Relaxed point defects in HgGeTe (P3m1)

Each is one defect in a periodic cell, named by the atoms that it adds and removes. Nearby atoms may have rearranged, and its site needn't be the most stable one. Unless it was free, the lattice is the bulk crystal's, which may come from another functional.

One interstitial H atom (Ge3HHg3Te3), relaxed in r2SCAN+rVV10 with the lattice free:
10
Lattice="0.1955 -0.1124 5.74 6.1698 3.5184 0.148 -0.0388 7.1024 -0.1488" pbc="T T T"
H 3.104 2.772 0.716
Ge 4.191 9.224 1.671
Ge 0.079 2.185 1.805
Ge 2.099 5.684 1.804
Te 2.067 8.124 3.157
Te 4.121 4.511 3.305
Te 6.212 8.058 3.599
Hg 1.845 3.499 5.484
Hg 0.208 6.912 5.587
Hg 4.24 6.728 5.735
